Relaxed structures from a DFT study of these cases:
- trichloro(cyclopentadienyl)hafnium adsorbed on a full inhibitor layer of aniline (bound by aniline → C6H6N* + ½ H2; 5.4 per nm²) on bare Cu(111)
- the reaction [C6H6N]* + HfCpCl3 → Cl* + [C6H6N]Hf(C5H5)Cl2 (HfCpCl3 = trichloro(cyclopentadienyl)hafnium) at a full inhibitor layer of aniline (bound by aniline → C6H6N* + ½ H2; 5.4 per nm²) on bare Cu(111)
- the reaction HfCpCl3 → HfCl3* + C5H5* (HfCpCl3 = trichloro(cyclopentadienyl)hafnium) at a full inhibitor layer of aniline (bound by aniline → C6H6N* + ½ H2; 5.4 per nm²) on bare Cu(111)
- trichloro(cyclopentadienyl)hafnium adsorbed on a full inhibitor layer of aniline (bound by aniline → C6H6N* + ½ H2; 5.4 per nm²), less one molecule per cell, on bare Cu(111)
- the reaction HfCpCl3 → Hf(C5H5)Cl2* + Cl* (HfCpCl3 = trichloro(cyclopentadienyl)hafnium) at a full inhibitor layer of aniline (bound by aniline → C6H6N* + ½ H2; 5.4 per nm²), less one molecule per cell, on bare Cu(111)
- the reaction HfCpCl3 → HfCl3* + C5H5* (HfCpCl3 = trichloro(cyclopentadienyl)hafnium) at a full inhibitor layer of aniline (bound by aniline → C6H6N* + ½ H2; 5.4 per nm²), less one molecule per cell, on bare Cu(111)
- the reaction [C6H6N]* + HfCpCl3 → Cl* + [C6H6N]Hf(C5H5)Cl2 (HfCpCl3 = trichloro(cyclopentadienyl)hafnium) at a full inhibitor layer of aniline (bound by aniline → C6H6N* + ½ H2; 5.4 per nm²), less one molecule per cell, on bare Cu(111)

They can include metastable forms and reference structures, such as a clean host or a free molecule. Learned potentials proposed many of the starting structures, and made any amorphous part.

A slab (C47Cl3Cu108H47HfN7), relaxed in r2SCAN+rVV10 with the first 54 atoms held:
213
Lattice="13.0813 0 0 -6.5407 11.3288 0 0 0 30" pbc="T T F"
Cu 2.907 0 6
Cu 7.267 0 6
Cu 11.628 0 6
Cu 0.727 1.259 6
Cu 5.087 1.259 6
Cu 9.448 1.259 6
Cu -1.454 2.518 6
Cu 2.907 2.518 6
Cu 7.267 2.518 6
Cu 0.727 3.776 6
Cu 5.087 3.776 6
Cu 9.448 3.776 6
Cu -1.454 5.035 6
Cu 2.907 5.035 6
Cu 7.267 5.035 6
Cu -3.634 6.294 6
Cu 0.727 6.294 6
Cu 5.087 6.294 6
Cu -1.454 7.553 6
Cu 2.907 7.553 6
Cu 7.267 7.553 6
Cu -3.634 8.811 6
Cu 0.727 8.811 6
Cu 5.087 8.811 6
Cu -5.814 10.07 6
Cu -1.453 10.07 6
Cu 2.907 10.07 6
Cu 1.454 0 8.056
Cu 5.814 0 8.056
Cu 10.174 0 8.056
Cu -0.727 1.259 8.056
Cu 3.634 1.259 8.056
Cu 7.994 1.259 8.056
Cu 1.454 2.518 8.056
Cu 5.814 2.518 8.056
Cu 10.174 2.518 8.056
Cu -0.727 3.776 8.056
Cu 3.634 3.776 8.056
Cu 7.994 3.776 8.056
Cu -2.907 5.035 8.056
Cu 1.454 5.035 8.056
Cu 5.814 5.035 8.056
Cu -0.727 6.294 8.056
Cu 3.634 6.294 8.056
Cu 7.994 6.294 8.056
Cu -2.907 7.553 8.056
Cu 1.454 7.553 8.056
Cu 5.814 7.553 8.056
Cu -5.087 8.811 8.056
Cu -0.727 8.811 8.056
Cu 3.634 8.811 8.056
Cu -2.907 10.07 8.056
Cu 1.454 10.07 8.056
Cu 5.814 10.07 8.056
Cu 0.004 0.004 10.112
Cu 8.674 0.001 10.076
Cu 6.529 1.224 10.105
Cu 10.889 1.233 10.09
Cu 2.179 1.282 10.139
Cu -0.011 2.476 10.126
Cu 4.362 2.509 10.095
Cu 8.705 2.507 10.076
Cu 10.903 3.735 10.089
Cu 2.187 3.772 10.111
Cu 0.017 5.047 10.084
Cu 4.321 4.997 10.147
Cu 8.695 5.011 10.088
Cu 6.549 6.248 10.08
Cu -2.194 6.267 10.062
Cu 2.19 6.312 10.134
Cu -4.338 7.548 10.106
Cu 0.024 7.543 10.141
Cu 4.363 7.536 10.081
Cu -2.187 8.792 10.08
Cu 2.164 8.793 10.082
Cu 6.509 8.793 10.082
Cu -0.043 10.047 10.141
Cu -4.347 10.058 10.11
Cu 4.376 10.058 10.096
Cu -2.221 11.305 10.131
Cu 6.509 3.788 10.196
Cu -1.45 7.469 12.049
Cu 7.259 7.527 12.019
Cu 7.251 10.005 12.048
Cu 2.88 10.139 11.982
Cu 5.088 1.211 12.072
Cu 9.403 1.254 12.102
Cu 7.278 2.463 12.109
Cu 0.706 3.747 12.056
Cu 9.45 3.723 12.083
Cu -1.457 4.987 12.065
Cu 5.135 6.232 12.051
Cu 9.48 6.211 12.093
Cu 3 7.641 12.144
Cu 5.079 11.298 12.141
Cu 2.831 0.051 12.186
Cu 11.611 2.523 12.171
Cu 2.978 2.608 12.185
Cu 2.835 5.134 12.194
Cu 0.69 6.282 12.243
Cu -3.664 8.71 12.226
Cu 0.755 8.787 12.199
Cu 5.138 8.784 12.217
Cu -1.596 10.001 12.164
Cu 0.728 1.246 12.251
Cu 5.139 3.735 12.31
Cu 7.32 4.988 12.328
Cu 0.657 11.289 12.252
N 3.925 8.486 13.792
N 0.499 10.021 13.802
N 1.862 0.697 13.859
N 3.971 3.305 13.896
N 1.8 5.881 13.857
N -2.707 9.36 13.855
H -1.806 6.803 14.032
H 3.489 9.375 14.04
H 7.304 9.534 14.05
H -0.42 9.64 14.033
Cl 11.397 1.241 14.094
N 8.136 5.646 14.05
H 2.282 6.736 14.125
H 8.251 6.662 14.075
H 5.442 1.036 14.249
H 2.315 1.552 14.174
H 0.367 3.583 14.158
H 3.47 4.154 14.155
H 5.084 6.055 14.19
H -3.12 10.241 14.157
H 8.691 0.692 14.403
H 7.827 3.104 14.846
C 1.433 0.029 15.013
C 1.351 5.299 15.046
C -1.913 7.328 14.988
C 4.288 7.898 15.007
C -2.409 8.638 15.015
C -5.658 10.072 14.996
C 1.13 10.244 15.036
C 4.307 2.671 15.101
C 0.632 4.098 15.086
C 4.86 6.625 15.096
C 8.489 0.027 15.24
C 5.053 1.488 15.165
C 8.167 5.203 15.305
C 7.913 3.836 15.646
H 0.242 8.53 15.987
H -1.197 5.643 16.087
C -1.57 6.657 16.15
H 8.59 7.16 16.14
H 6.659 8.424 16.113
C 0.854 9.412 16.133
H 3.683 9.606 16.148
C 4.058 8.595 16.202
C 7.063 9.426 16.166
C 1.597 0.638 16.267
H 2.037 1.625 16.315
H -0.34 2.62 16.278
C 3.863 3.22 16.318
C 0.224 3.544 16.291
H 3.274 4.127 16.3
C 1.638 5.927 16.272
C 5.139 6.059 16.33
H 2.182 6.864 16.27
C -2.604 9.226 16.279
H -3.023 10.222 16.34
C 5.323 0.882 16.384
H 5.568 5.069 16.365
C 8.332 6.135 16.38
H -0.647 11.294 16.406
C 8.984 0.326 16.5
H 9.628 1.188 16.613
C 7.649 3.482 16.934
H 7.333 2.463 17.143
C 1.215 0.001 17.437
C -1.703 7.279 17.387
C 4.319 8.019 17.433
C -2.242 8.561 17.441
C 1.318 9.737 17.397
C 7.215 10.05 17.4
C 4.154 2.624 17.534
C 0.548 4.159 17.499
C 1.256 5.357 17.474
C 4.852 6.738 17.51
C 4.878 1.437 17.58
C 2.112 10.865 17.596
C 8.029 5.797 17.654
C 7.708 4.442 18.017
H 1.068 9.086 18.23
H -1.37 6.766 18.282
H 4.111 8.589 18.332
H 6.913 9.542 18.308
H 1.355 0.515 18.383
H 3.784 3.085 18.445
H 0.253 3.704 18.436
H 1.517 5.862 18.399
H 8 6.578 18.405
H -2.374 9.067 18.392
H 5.098 0.948 18.521
H 5.047 6.272 18.47
H 2.49 11.11 18.581
Cl 10.845 2.342 18.652
H 6.903 4.322 18.767
H -3.137 6.489 19.528
Hf 9.041 3.462 19.596
Cl 7.558 1.807 20.312
C -3.313 5.748 20.293
H -1.336 4.748 20.458
C -2.36 4.832 20.786
H 7.609 6.024 20.778
C 8.536 5.497 20.949
C 10.077 4.002 21.74
C 8.731 4.43 21.853
H 10.53 3.183 22.278
H 7.978 3.983 22.483

A slab (C47Cl3Cu108H47HfN7), relaxed in r2SCAN+rVV10 with the first 54 atoms held:
213
Lattice="13.0813 0 0 -6.5407 11.3288 0 0 0 30" pbc="T T F"
Cu 2.907 0 6
Cu 7.267 0 6
Cu 11.628 0 6
Cu 0.727 1.259 6
Cu 5.087 1.259 6
Cu 9.448 1.259 6
Cu -1.454 2.518 6
Cu 2.907 2.518 6
Cu 7.267 2.518 6
Cu 0.727 3.776 6
Cu 5.087 3.776 6
Cu 9.448 3.776 6
Cu -1.454 5.035 6
Cu 2.907 5.035 6
Cu 7.267 5.035 6
Cu -3.634 6.294 6
Cu 0.727 6.294 6
Cu 5.087 6.294 6
Cu -1.454 7.553 6
Cu 2.907 7.553 6
Cu 7.267 7.553 6
Cu -3.634 8.811 6
Cu 0.727 8.811 6
Cu 5.087 8.811 6
Cu -5.814 10.07 6
Cu -1.453 10.07 6
Cu 2.907 10.07 6
Cu 1.454 0 8.056
Cu 5.814 0 8.056
Cu 10.174 0 8.056
Cu -0.727 1.259 8.056
Cu 3.634 1.259 8.056
Cu 7.994 1.259 8.056
Cu 1.454 2.518 8.056
Cu 5.814 2.518 8.056
Cu 10.174 2.518 8.056
Cu -0.727 3.776 8.056
Cu 3.634 3.776 8.056
Cu 7.994 3.776 8.056
Cu -2.907 5.035 8.056
Cu 1.454 5.035 8.056
Cu 5.814 5.035 8.056
Cu -0.727 6.294 8.056
Cu 3.634 6.294 8.056
Cu 7.994 6.294 8.056
Cu -2.907 7.553 8.056
Cu 1.454 7.553 8.056
Cu 5.814 7.553 8.056
Cu -5.087 8.811 8.056
Cu -0.727 8.811 8.056
Cu 3.634 8.811 8.056
Cu -2.907 10.07 8.056
Cu 1.454 10.07 8.056
Cu 5.814 10.07 8.056
Cu 0.003 0.004 10.111
Cu 8.676 0.006 10.079
Cu 6.53 1.228 10.105
Cu 10.889 1.235 10.092
Cu 2.181 1.284 10.138
Cu -0.01 2.478 10.125
Cu 4.363 2.512 10.096
Cu 8.709 2.508 10.08
Cu 10.904 3.737 10.089
Cu 2.189 3.774 10.112
Cu 0.018 5.048 10.084
Cu 8.693 5.011 10.091
Cu 6.548 6.249 10.083
Cu -2.191 6.268 10.059
Cu 2.19 6.313 10.135
Cu -4.342 7.548 10.1
Cu 0.026 7.545 10.142
Cu 4.364 7.535 10.081
Cu -2.186 8.792 10.075
Cu 2.166 8.795 10.081
Cu 6.51 8.791 10.084
Cu -4.347 10.059 10.108
Cu -0.041 10.051 10.138
Cu 4.376 10.058 10.096
Cu -2.221 11.307 10.13
Cu 6.51 3.793 10.203
Cu 4.321 4.998 10.15
Cu 7.262 7.519 12.026
Cu 7.249 10.004 12.045
Cu 2.881 10.141 11.982
Cu 5.089 1.211 12.071
Cu 9.408 1.258 12.116
Cu 7.281 2.469 12.11
Cu 0.707 3.746 12.055
Cu 9.452 3.731 12.085
Cu -1.457 4.992 12.066
Cu 5.138 6.228 12.055
Cu 9.483 6.217 12.082
Cu -1.448 7.471 12.051
Cu 2.999 7.64 12.142
Cu 5.079 11.301 12.143
Cu 2.829 0.052 12.186
Cu 0.721 1.244 12.241
Cu 11.614 2.526 12.17
Cu 2.979 2.607 12.189
Cu 2.835 5.134 12.2
Cu 0.691 6.285 12.246
Cu -3.666 8.699 12.21
Cu 0.754 8.79 12.194
Cu 5.138 8.783 12.213
Cu -1.599 10 12.152
Cu 5.143 3.73 12.317
Cu 0.662 11.298 12.25
Cu 7.331 5.003 12.357
N 3.922 8.485 13.786
N -2.717 9.329 13.839
N 0.495 10.029 13.79
N 1.825 0.678 13.854
N 3.973 3.277 13.902
N 1.797 5.893 13.862
H 3.492 9.376 14.037
H 7.304 9.494 14.019
H -0.431 9.655 14.006
Cl 11.309 1.255 14.103
H 0.339 3.613 14.131
N 8.121 5.62 14.114
H 2.28 6.746 14.135
H -1.794 6.766 14.1
H -3.138 10.21 14.13
H 5.382 0.961 14.229
H 2.269 1.535 14.18
H 3.487 4.131 14.172
H 5.047 6.037 14.174
H 8.309 6.622 14.184
H 8.634 0.714 14.508
H 7.68 3.063 14.7
C 1.367 5.289 15.046
C -1.908 7.325 15.034
C 4.291 7.893 14.999
C -2.426 8.628 15.015
C -5.664 10.024 14.971
C 1.116 10.209 15.036
C -5.138 11.32 15.001
C 4.995 1.409 15.148
C 4.285 2.615 15.097
C 0.64 4.092 15.067
C 4.845 6.612 15.082
C 8.441 0.002 15.305
C 8.12 5.094 15.333
C 7.782 3.722 15.561
H 0.267 8.424 15.878
H 6.722 8.333 16.07
C 0.851 9.312 16.083
C 7.093 9.348 16.134
H 3.716 9.607 16.144
H -0.285 2.567 16.232
H -1.115 5.72 16.2
C -1.527 6.721 16.224
C 4.083 8.592 16.195
C 1.563 0.585 16.262
H 1.992 1.576 16.321
C 3.855 3.159 16.321
C 0.273 3.495 16.263
H 3.299 4.087 16.314
H 5.547 5.047 16.34
C 1.679 5.881 16.283
C 5.135 6.044 16.311
H 2.223 6.818 16.298
H 8.686 6.936 16.342
C -2.645 9.252 16.255
H -3.103 10.232 16.276
C 5.236 0.774 16.358
H -0.754 11.174 16.369
C 8.344 5.917 16.49
C 8.905 0.245 16.589
H 9.512 1.125 16.752
C 7.449 3.287 16.805
H 7.077 2.277 16.93
H 10.35 3.178 17.056
C -1.649 7.404 17.431
C 4.356 8.014 17.423
C -2.245 8.659 17.438
C 1.286 9.58 17.369
C 7.243 9.957 17.377
C -5.333 11.25 17.427
C 4.113 2.531 17.529
C 0.635 4.065 17.481
C 1.329 5.27 17.477
C 4.879 6.729 17.496
C 4.794 1.319 17.56
C 2.041 10.719 17.637
C 7.977 5.498 17.728
C 7.519 4.148 17.958
C 10.578 3.188 18.113
H 1.043 8.883 18.164
H -1.261 6.977 18.348
H 4.168 8.585 18.326
H 6.981 9.42 18.281
H 1.354 0.42 18.38
H 3.752 2.988 18.445
H 0.375 3.575 18.412
H 1.614 5.744 18.411
H -2.385 9.199 18.369
H 4.992 0.809 18.496
H -2.332 5.359 18.512
H 5.09 6.267 18.454
H 8.009 6.205 18.552
H 2.372 10.922 18.647
H 10.59 1.03 18.685
H 6.662 4.041 18.65
C -2.271 4.35 18.886
C 10.705 2.066 18.967
Hf 8.737 3.374 19.728
C -2.008 3.954 20.215
C 10.993 2.539 20.27
Cl 7.59 1.445 20.354
H -1.822 4.612 21.05
H 11.119 1.927 21.151
Cl 8.124 4.998 21.297

A slab (C42Cu108H42N7), relaxed in r2SCAN+rVV10 with the first 54 atoms held:
199
Lattice="13.0813 0 0 -6.5407 11.3288 0 0 0 27.5" pbc="T T F"
Cu 2.907 0 6
Cu 7.267 0 6
Cu 11.628 0 6
Cu 0.727 1.259 6
Cu 5.087 1.259 6
Cu 9.448 1.259 6
Cu -1.454 2.518 6
Cu 2.907 2.518 6
Cu 7.267 2.518 6
Cu 0.727 3.776 6
Cu 5.087 3.776 6
Cu 9.448 3.776 6
Cu -1.454 5.035 6
Cu 2.907 5.035 6
Cu 7.267 5.035 6
Cu -3.634 6.294 6
Cu 0.727 6.294 6
Cu 5.087 6.294 6
Cu -1.454 7.553 6
Cu 2.907 7.553 6
Cu 7.267 7.553 6
Cu -3.634 8.811 6
Cu 0.727 8.811 6
Cu 5.087 8.811 6
Cu -5.814 10.07 6
Cu -1.453 10.07 6
Cu 2.907 10.07 6
Cu 1.454 0 8.055
Cu 5.814 0 8.055
Cu 10.174 0 8.055
Cu -0.727 1.259 8.055
Cu 3.634 1.259 8.055
Cu 7.994 1.259 8.055
Cu 1.454 2.518 8.055
Cu 5.814 2.518 8.055
Cu 10.174 2.518 8.055
Cu -0.727 3.776 8.055
Cu 3.634 3.776 8.055
Cu 7.994 3.776 8.055
Cu -2.907 5.035 8.055
Cu 1.454 5.035 8.055
Cu 5.814 5.035 8.055
Cu -0.727 6.294 8.055
Cu 3.634 6.294 8.055
Cu 7.994 6.294 8.055
Cu -2.907 7.553 8.055
Cu 1.454 7.553 8.055
Cu 5.814 7.553 8.055
Cu -5.087 8.811 8.055
Cu -0.727 8.811 8.055
Cu 3.634 8.811 8.055
Cu -2.907 10.07 8.055
Cu 1.454 10.07 8.055
Cu 5.814 10.07 8.055
Cu 0.016 0.003 10.095
Cu 6.538 1.217 10.109
Cu 10.89 1.231 10.066
Cu 2.182 1.277 10.139
Cu 0.002 2.478 10.104
Cu 4.364 2.502 10.091
Cu 8.706 2.512 10.066
Cu 2.184 3.77 10.109
Cu 10.899 3.754 10.07
Cu 0.013 5.049 10.088
Cu 4.319 4.996 10.139
Cu 8.708 5.019 10.11
Cu -2.21 6.267 10.106
Cu 2.189 6.31 10.131
Cu 6.546 6.256 10.067
Cu -4.329 7.539 10.129
Cu 4.361 7.537 10.084
Cu -2.182 8.788 10.085
Cu 2.169 8.793 10.101
Cu 6.51 8.796 10.084
Cu 4.369 10.041 10.081
Cu -4.348 10.051 10.117
Cu -2.221 11.3 10.133
Cu 2.139 11.321 10.072
Cu 6.511 3.787 10.174
Cu 0.028 7.548 10.153
Cu -0.035 10.049 10.157
Cu 5.119 6.235 12.038
Cu 7.24 7.553 12.009
Cu 2.923 10.138 12.008
Cu 5.104 1.198 12.071
Cu 9.448 1.25 12.082
Cu 7.293 2.471 12.089
Cu 11.61 2.472 12.107
Cu 0.691 3.718 12.055
Cu 9.482 3.692 12.093
Cu -1.45 4.961 12.079
Cu -1.439 7.471 12.065
Cu 7.228 10.02 12.055
Cu 5.074 11.325 12.089
Cu 2.811 0.062 12.19
Cu 2.971 2.582 12.171
Cu 7.292 5.004 12.248
Cu 2.816 5.106 12.184
Cu 9.49 6.191 12.243
Cu 0.696 6.285 12.247
Cu 2.998 7.613 12.156
Cu -3.647 8.736 12.227
Cu 0.779 8.804 12.23
Cu 5.114 8.801 12.246
Cu -1.546 10.003 12.169
Cu 0.67 1.235 12.269
Cu 5.132 3.727 12.275
Cu 0.715 11.309 12.268
N 3.952 3.288 13.843
N 8.252 5.841 13.807
N 3.981 8.286 13.829
N -2.632 9.473 13.809
N 1.801 0.716 13.859
N 1.777 5.822 13.862
N 0.706 10.093 13.853
H 5.272 5.872 14.041
H 7.999 6.802 14.04
H 7.392 9.498 14.018
H 0.184 3.622 14.06
H 3.447 4.129 14.12
H -1.61 6.956 14.053
H -0.218 9.769 14.139
H -3.069 10.345 14.106
H 5.579 1.124 14.155
H 2.233 1.579 14.184
H 2.297 6.646 14.157
H 3.519 9.135 14.15
H 9.301 0.467 14.279
H 8.026 3.201 14.302
C 1.382 0.022 15.007
C 4.323 2.65 15.039
C 0.479 4.078 15.011
C 1.281 5.224 15.026
C 8.413 5.186 15.045
C 5.058 6.386 14.983
C -1.761 7.498 14.994
C 4.413 7.626 14.991
C -2.304 8.786 14.99
C -5.633 10.037 14.97
C 1.437 10.272 15.039
C 5.157 1.53 15.079
C 8.253 3.804 15.181
C 2.467 11.215 15.154
H -0.632 2.634 16.124
H 5.953 4.816 16.125
H -1.11 5.825 16.143
H 8.771 7.017 16.116
H 6.795 8.321 16.064
H 0.298 8.803 16.127
C 7.122 9.351 16.128
C -0.001 3.513 16.183
C 5.448 5.771 16.165
C 8.638 5.944 16.202
C -1.47 6.842 16.178
C 4.187 8.225 16.236
C -2.537 9.396 16.233
C 1.067 9.564 16.197
H 6.16 0.088 16.293
C 1.494 0.63 16.267
C 5.509 0.948 16.287
H 1.877 1.64 16.33
C 3.854 3.154 16.263
H 3.21 4.023 16.261
C 1.594 5.778 16.281
H 2.211 6.668 16.326
H 3.744 9.206 16.263
H -2.973 10.386 16.263
C 9.596 0.158 16.383
H 10.379 0.906 16.438
C 8.276 3.209 16.434
H 8.085 2.149 16.517
C 0.329 4.062 17.419
C 8.681 5.343 17.449
C 5.185 6.366 17.395
C -1.677 7.469 17.402
C 4.552 7.602 17.418
C -2.22 8.748 17.417
C 1.625 9.873 17.427
C 7.231 9.969 17.37
C -5.395 11.28 17.425
C 5.046 1.464 17.493
C 4.218 2.578 17.469
C 1.134 5.198 17.453
C 2.615 10.847 17.537
C 8.493 3.971 17.578
H -0.048 3.619 18.333
H 5.488 5.871 18.31
H 8.851 5.961 18.323
H -1.444 6.948 18.323
H 1.284 9.336 18.306
H 6.975 9.425 18.271
H 1.253 0.456 18.38
H 5.338 1.002 18.428
H 3.842 3.009 18.39
H 1.399 5.652 18.401
H 4.353 8.105 18.359
H -2.413 9.255 18.357
H 3.053 11.087 18.498
H 8.494 3.5 18.554

A slab (C47Cl3Cu108H47HfN7), relaxed in r2SCAN+rVV10 with the first 54 atoms held:
213
Lattice="13.0813 0 0 -6.5407 11.3288 0 0 0 30" pbc="T T F"
Cu 2.907 0 6
Cu 7.267 0 6
Cu 11.628 0 6
Cu 0.727 1.259 6
Cu 5.087 1.259 6
Cu 9.448 1.259 6
Cu -1.454 2.518 6
Cu 2.907 2.518 6
Cu 7.267 2.518 6
Cu 0.727 3.776 6
Cu 5.087 3.776 6
Cu 9.448 3.776 6
Cu -1.454 5.035 6
Cu 2.907 5.035 6
Cu 7.267 5.035 6
Cu -3.634 6.294 6
Cu 0.727 6.294 6
Cu 5.087 6.294 6
Cu -1.454 7.553 6
Cu 2.907 7.553 6
Cu 7.267 7.553 6
Cu -3.634 8.811 6
Cu 0.727 8.811 6
Cu 5.087 8.811 6
Cu -5.814 10.07 6
Cu -1.453 10.07 6
Cu 2.907 10.07 6
Cu 1.454 0 8.056
Cu 5.814 0 8.056
Cu 10.174 0 8.056
Cu -0.727 1.259 8.056
Cu 3.634 1.259 8.056
Cu 7.994 1.259 8.056
Cu 1.454 2.518 8.056
Cu 5.814 2.518 8.056
Cu 10.174 2.518 8.056
Cu -0.727 3.776 8.056
Cu 3.634 3.776 8.056
Cu 7.994 3.776 8.056
Cu -2.907 5.035 8.056
Cu 1.454 5.035 8.056
Cu 5.814 5.035 8.056
Cu -0.727 6.294 8.056
Cu 3.634 6.294 8.056
Cu 7.994 6.294 8.056
Cu -2.907 7.553 8.056
Cu 1.454 7.553 8.056
Cu 5.814 7.553 8.056
Cu -5.087 8.811 8.056
Cu -0.727 8.811 8.056
Cu 3.634 8.811 8.056
Cu -2.907 10.07 8.056
Cu 1.454 10.07 8.056
Cu 5.814 10.07 8.056
Cu 8.676 0.02 10.083
Cu 6.533 1.211 10.095
Cu 10.895 1.242 10.082
Cu 2.19 1.285 10.129
Cu 0.001 2.474 10.104
Cu 4.354 2.508 10.09
Cu 8.72 2.52 10.084
Cu 6.489 3.75 10.098
Cu 10.893 3.73 10.113
Cu 2.191 3.788 10.104
Cu -0.002 5.047 10.106
Cu 4.327 5.01 10.145
Cu 8.716 5.004 10.076
Cu -2.189 6.253 10.079
Cu 2.188 6.319 10.131
Cu 6.554 6.292 10.099
Cu 0.025 7.543 10.138
Cu 4.362 7.54 10.087
Cu -2.194 8.786 10.082
Cu 2.161 8.8 10.081
Cu -0.044 10.04 10.135
Cu 4.378 10.032 10.062
Cu -4.344 10.053 10.116
Cu -6.51 11.32 10.091
Cu -2.22 11.3 10.126
Cu 8.709 7.554 10.154
Cu 6.534 8.747 10.175
Cu 0.742 3.74 12.039
Cu 7.235 4.964 12.049
Cu -1.451 7.467 12.042
Cu 2.896 10.172 11.965
Cu 5.115 11.277 12.038
Cu 5.084 1.218 12.065
Cu 9.448 1.262 12.127
Cu -1.39 2.421 12.139
Cu 7.237 2.451 12.064
Cu -1.454 4.949 12.138
Cu 9.453 6.228 12.078
Cu 5.111 6.256 12.07
Cu 3.015 7.679 12.141
Cu 7.276 9.995 12.074
Cu 2.851 0.063 12.183
Cu 0.75 1.218 12.229
Cu 2.984 2.631 12.171
Cu 9.369 3.759 12.155
Cu 2.837 5.179 12.206
Cu -3.631 8.743 12.212
Cu 0.766 8.793 12.189
Cu -1.578 10.021 12.172
Cu 5.131 3.755 12.279
Cu 0.691 6.285 12.255
Cu 5.162 8.789 12.25
Cu 0.649 11.28 12.255
Cu 7.3 7.398 12.399
N 3.856 8.68 13.788
N 0.398 9.999 13.813
N 1.866 0.799 13.866
N 3.969 3.383 13.879
N 1.877 6.016 13.883
N -2.78 9.39 13.895
H 3.409 9.596 13.89
H -0.472 9.492 13.983
H 2.4 1.624 14.134
H 3.496 4.259 14.101
H -1.837 6.88 14.137
H 2.266 6.943 14.051
C -1.621 4.042 14.182
C 10.049 4.237 14.206
H 6.931 9.866 14.155
H -3.166 10.292 14.166
C 10.462 1.968 14.278
C -1.37 2.634 14.257
C 9.427 2.959 14.255
H 7.014 4.591 14.349
N 7.839 7.149 14.319
H 5.226 1.012 14.353
H -0.892 4.803 14.422
H 9.578 5.183 14.423
H 8.157 0.873 14.471
H 10.337 0.925 14.527
H -0.435 2.16 14.52
H 8.392 2.788 14.502
H 1.067 3.546 14.492
H 4.834 6.307 14.632
H 8.254 8.038 14.594
C 1.445 0.2 15.056
C 4.317 2.823 15.112
C 1.541 5.525 15.149
C -1.963 7.405 15.088
C 4.134 8.291 15.103
C -2.463 8.715 15.074
C -5.832 10.34 15.09
C 0.877 10.324 15.09
C 4.946 1.579 15.244
C 8.047 0.216 15.324
C 7.244 5.016 15.328
C 1.11 4.212 15.352
C 7.732 6.363 15.381
C 4.623 7.023 15.426
H 3.541 10.187 15.92
H 0.136 8.543 16.032
H 3.506 4.473 16.225
H 2.026 7.36 16.163
C 3.888 9.189 16.153
C 0.633 9.49 16.189
C 1.792 0.775 16.291
H 2.373 1.686 16.299
C 3.993 3.512 16.296
H -1.208 5.777 16.26
C 1.67 6.346 16.282
C -1.619 6.778 16.277
H 6.379 8.804 16.278
C -2.641 9.349 16.318
C 6.915 9.741 16.293
H -3.048 10.351 16.342
H 6.689 3.249 16.366
C 5.207 1.05 16.501
C 7.045 4.27 16.45
H 5.677 0.082 16.577
C 8.423 0.601 16.602
C 0.76 3.764 16.616
H 8.904 1.561 16.748
H 0.396 2.753 16.736
C 8.095 6.843 16.689
C 4.799 6.67 16.755
H 8.552 7.82 16.769
H 5.13 5.672 16.985
Cl 10.765 3.391 17.428
C 1.42 0.194 17.493
C 4.253 2.977 17.547
C 1.372 5.878 17.549
C -1.766 7.434 17.496
C -2.292 8.723 17.503
C 4.081 8.83 17.475
C 0.996 9.879 17.466
C -5.825 10.326 17.508
C 4.866 1.735 17.663
C 0.895 4.584 17.729
C 1.624 11.101 17.688
C 7.228 4.822 17.765
C 7.729 6.171 17.824
C 4.532 7.557 17.79
H 0.787 9.214 18.297
H 3.884 9.558 18.252
H 1.708 0.679 18.42
H 3.961 3.54 18.427
H 1.503 6.541 18.398
H -1.454 6.952 18.414
H -2.426 9.257 18.438
H 6.973 9.85 18.439
H 5.076 1.297 18.632
H 6.567 4.453 18.554
H 8.444 0.077 18.688
H 0.634 4.217 18.714
Hf 9.174 4.299 18.792
H 7.804 6.696 18.776
H 4.671 7.252 18.822
Cl 8.381 2.545 20.062
Cl -3.085 5.732 20.432
